Relaxed structures: P6/mmm LaCu2(10-11) on P63/mmc InGaO3(11-20)

3 cells of LaCu2(10-11) on 1 of InGaO3(11-20), with [11-2-3] along [1-100]; the film is strained by +4.6% and −3.7% in the plane and −0.6% along its normal. The learned potential PET-MAD placed the film on the substrate, for up to three pairs of terminations. DFT then relaxed up to 6 Å on each side of the interface, with the rest of the substrate held and the rest of the film rigid, and the same atoms of each slab alone.

The interface (30 Cu, 22 Ga, 22 In, 15 La and 66 O atoms), relaxed in r2SCAN+rVV10:
155
Lattice="5.753 0 0 0 12.0271 0 0 0 43.2" pbc="T T F"
O 3.847 4.84 6.721
O 1.907 10.853 6.725
O 4.141 1.071 6.77
O 0.245 3.335 6.828
O 1.613 7.084 6.77
O 5.511 9.346 6.827
In 0.028 5.654 6.926
In 5.726 11.667 6.926
Ga 4.187 2.96 7.003
Ga 1.568 8.974 7.002
In 2.872 0.064 8.346
In 2.881 6.08 8.344
O 0.965 1.006 8.366
O 4.788 7.021 8.365
O 2.98 2.9 8.471
Ga 1.085 2.981 8.457
O 2.774 8.911 8.47
Ga 4.669 8.995 8.456
O 1.109 4.961 8.631
O 4.646 10.973 8.63
In 5.741 0.053 10.137
O 3.823 1.057 10.141
O 0.05 2.939 10.091
O 3.876 4.973 10.086
In 0.012 6.068 10.136
O 1.93 7.071 10.141
O 5.703 8.95 10.091
O 1.877 10.986 10.086
Ga 3.882 3.018 10.152
Ga 1.872 9.032 10.152
In 2.877 0 11.774
O 0.959 1.052 11.774
Ga 0.959 3.007 11.774
O 2.877 3.007 11.774
O 0.959 4.962 11.774
In 2.877 6.014 11.774
O 4.794 7.065 11.774
O 2.877 9.02 11.774
Ga 4.794 9.02 11.774
O 4.794 10.976 11.774
In 0 0 13.434
O 3.835 1.052 13.434
O 0 3.007 13.434
Ga 3.835 3.007 13.434
O 3.835 4.962 13.434
In 0 6.014 13.434
O 1.918 7.065 13.434
O 0 9.02 13.434
Ga 1.918 9.02 13.434
O 1.918 10.976 13.434
In 2.877 0 15.095
O 0.959 1.052 15.095
Ga 0.959 3.007 15.095
O 2.877 3.007 15.095
O 0.959 4.962 15.095
In 2.877 6.014 15.095
O 4.794 7.065 15.095
O 2.877 9.02 15.095
Ga 4.794 9.02 15.095
O 4.794 10.976 15.095
In 0 0 16.756
O 3.835 1.052 16.756
O 0 3.007 16.756
Ga 3.835 3.007 16.756
O 3.835 4.962 16.756
In 0 6.014 16.756
O 1.918 7.065 16.756
O 0 9.02 16.756
Ga 1.918 9.02 16.756
O 1.918 10.976 16.756
In 2.877 0 18.417
O 0.959 1.052 18.417
Ga 0.959 3.007 18.417
O 2.877 3.007 18.417
O 0.959 4.962 18.417
In 2.877 6.014 18.417
O 4.794 7.065 18.417
O 2.877 9.02 18.417
Ga 4.794 9.02 18.417
O 4.794 10.976 18.417
O 5.706 2.975 20.017
In 5.749 5.998 20.04
O 1.903 7.091 20.048
Ga 1.915 9.014 20.049
O 3.838 1.041 20.098
Ga 3.821 3.056 20.059
O 3.804 5.003 20.124
O 5.749 9.102 20.086
O 1.93 10.973 20.103
In 5.746 11.995 20.104
O 0.949 4.892 21.584
In 2.877 0.037 21.719
Ga 0.904 3.018 21.673
O 2.865 3.014 21.71
O 4.923 7.07 21.712
O 2.922 8.925 21.719
O 0.913 1.093 21.757
In 2.901 6.204 21.816
Ga 4.872 9.021 21.786
O 4.822 10.981 21.912
Ga 3.761 2.817 23.316
O 5.588 3.117 23.296
In 0.361 6.04 23.307
Ga 1.935 9.183 23.285
O 1.88 11.024 23.281
O 0.144 8.773 23.428
In 0.03 0.178 23.541
O 3.605 0.993 23.526
O 2.919 3.696 24.667
O 3.007 9.18 24.803
La 0.794 3.51 25.43
La 2.882 11.621 25.355
La 4.779 7.934 25.457
Cu 3.683 4.915 26.011
Cu 0.031 0.691 26.137
Cu 1.944 8.835 26.538
Cu 1.789 6.403 26.746
Cu 3.91 2.398 26.847
Cu 0.076 10.427 26.895
Cu 5.34 5.515 27.708
Cu 1.644 1.545 27.859
Cu 3.669 9.662 28.062
Cu 3.497 7.222 28.437
Cu 1.719 11.166 28.627
Cu 5.578 3.213 28.682
La 4.524 0.419 28.799
La 2.637 4.4 28.755
La 0.59 8.279 28.879
Cu 4.312 2.654 30.813
Cu 2.394 6.663 30.813
Cu 0.476 10.672 30.813
La 1.542 1.487 31.243
La 5.377 5.496 31.243
La 3.459 9.505 31.243
Cu 4.526 0.32 31.675
Cu 2.608 4.329 31.675
Cu 0.69 8.338 31.675
Cu 1.132 3.683 33.596
Cu 4.967 7.692 33.596
Cu 3.049 11.701 33.596
La 4.069 2.526 33.747
La 2.151 6.535 33.747
La 0.234 10.544 33.747
Cu 1.359 1.346 34.54
Cu 5.194 5.355 34.54
Cu 3.276 9.364 34.54
Cu 5.117 0.543 35.916
Cu 3.2 4.552 35.916
Cu 1.282 8.561 35.916
Cu 3.272 2.148 36.45
Cu 1.354 6.157 36.45
Cu 5.189 10.166 36.45
La 0.433 3.331 36.556
La 4.268 7.34 36.556
La 2.35 11.349 36.556

The slab of P63/mmc InGaO3(11-20) alone (22 Ga, 22 In and 66 O atoms), relaxed in r2SCAN+rVV10:
110
Lattice="5.753 0 0 0 12.0271 0 0 0 30.24" pbc="T T F"
O 3.847 4.84 6.747
O 4.141 1.071 6.796
O 1.613 7.084 6.796
O 1.907 10.853 6.751
O 0.245 3.335 6.854
O 5.511 9.346 6.853
Ga 4.187 2.96 7.029
In 0.028 5.654 6.952
Ga 1.568 8.974 7.028
In 5.726 11.667 6.952
In 2.872 0.064 8.372
O 0.965 1.006 8.392
In 2.881 6.08 8.37
O 4.788 7.021 8.391
O 2.98 2.9 8.497
Ga 1.085 2.981 8.483
O 2.774 8.911 8.496
Ga 4.669 8.995 8.482
O 1.109 4.961 8.657
O 4.646 10.973 8.656
O 0.05 2.939 10.117
O 3.876 4.973 10.112
O 5.703 8.95 10.117
O 1.877 10.986 10.112
In 5.741 0.053 10.163
O 3.823 1.057 10.167
Ga 3.882 3.018 10.178
In 0.012 6.068 10.162
O 1.93 7.071 10.167
Ga 1.872 9.032 10.178
In 2.877 0 11.8
O 0.959 1.052 11.8
Ga 0.959 3.007 11.8
O 2.877 3.007 11.8
O 0.959 4.962 11.8
In 2.877 6.014 11.8
O 4.794 7.065 11.8
O 2.877 9.02 11.8
Ga 4.794 9.02 11.8
O 4.794 10.976 11.8
In 0 0 13.46
O 3.835 1.052 13.46
O 0 3.007 13.46
Ga 3.835 3.007 13.46
O 3.835 4.962 13.46
In 0 6.014 13.46
O 1.918 7.065 13.46
O 0 9.02 13.46
Ga 1.918 9.02 13.46
O 1.918 10.976 13.46
In 2.877 0 15.121
O 0.959 1.052 15.121
Ga 0.959 3.007 15.121
O 2.877 3.007 15.121
O 0.959 4.962 15.121
In 2.877 6.014 15.121
O 4.794 7.065 15.121
O 2.877 9.02 15.121
Ga 4.794 9.02 15.121
O 4.794 10.976 15.121
In 0 0 16.782
O 3.835 1.052 16.782
O 0 3.007 16.782
Ga 3.835 3.007 16.782
O 3.835 4.962 16.782
In 0 6.014 16.782
O 1.918 7.065 16.782
O 0 9.02 16.782
Ga 1.918 9.02 16.782
O 1.918 10.976 16.782
In 2.877 0 18.443
O 0.959 1.052 18.443
Ga 0.959 3.007 18.443
O 2.877 3.007 18.443
O 0.959 4.962 18.443
In 2.877 6.014 18.443
O 4.794 7.065 18.443
O 2.877 9.02 18.443
Ga 4.794 9.02 18.443
O 4.794 10.976 18.443
O 3.871 1.046 20.134
Ga 3.879 2.995 20.067
O 0.05 3.071 20.126
O 3.823 4.951 20.074
In 5.741 5.964 20.078
O 1.881 7.059 20.133
Ga 1.873 9.008 20.067
O 5.703 9.085 20.126
O 1.929 10.965 20.073
In 0.011 11.978 20.078
O 1.109 1.052 21.59
O 4.642 7.066 21.59
O 2.974 3.131 21.749
O 2.778 9.145 21.749
Ga 1.082 3.029 21.761
Ga 4.67 9.042 21.76
O 0.953 5.002 21.851
In 2.87 5.932 21.867
O 4.798 11.016 21.85
In 2.882 11.946 21.867
Ga 4.183 3.049 23.214
Ga 1.568 9.063 23.213
In 0.029 0.353 23.283
In 5.722 6.366 23.283
O 0.237 2.685 23.384
O 5.514 8.698 23.384
O 3.848 1.173 23.474
O 4.135 4.937 23.454
O 1.902 7.187 23.474
O 1.616 10.951 23.454

The strained slab of P6/mmm LaCu2(10-11) alone (30 Cu and 15 La atoms), relaxed in r2SCAN+rVV10:
45
Lattice="5.753 0 0 0 12.0271 0 0 0 24" pbc="T T F"
Cu 5.202 0.669 6.606
Cu 3.284 4.678 6.606
Cu 1.366 8.687 6.606
La 0.438 3.493 6.751
La 4.274 7.502 6.751
La 2.356 11.511 6.751
Cu 3.446 2.311 7.17
Cu 1.528 6.32 7.17
Cu 5.363 10.329 7.17
Cu 1.71 1.635 8.814
Cu 5.546 5.644 8.814
Cu 3.628 9.653 8.814
La 4.756 0.466 9.407
La 2.839 4.475 9.407
La 0.921 8.484 9.407
Cu 0.062 3.321 9.748
Cu 3.897 7.33 9.748
Cu 1.98 11.339 9.748
Cu 4.252 2.646 11.567
Cu 2.334 6.655 11.567
Cu 0.416 10.664 11.567
La 1.482 1.479 11.997
La 5.317 5.488 11.997
La 3.399 9.497 11.997
Cu 4.466 0.311 12.429
Cu 2.548 4.32 12.429
Cu 0.63 8.329 12.429
Cu 1.072 3.675 14.349
Cu 4.907 7.684 14.349
Cu 2.989 11.693 14.349
La 4.009 2.518 14.501
La 2.091 6.527 14.501
La 0.174 10.536 14.501
Cu 1.299 1.337 15.293
Cu 5.134 5.346 15.293
Cu 3.216 9.355 15.293
Cu 5.057 0.535 16.67
Cu 3.14 4.544 16.67
Cu 1.222 8.553 16.67
Cu 3.212 2.139 17.204
Cu 1.294 6.149 17.204
Cu 5.129 10.158 17.204
La 0.373 3.322 17.31
La 4.208 7.331 17.31
La 2.291 11.34 17.31
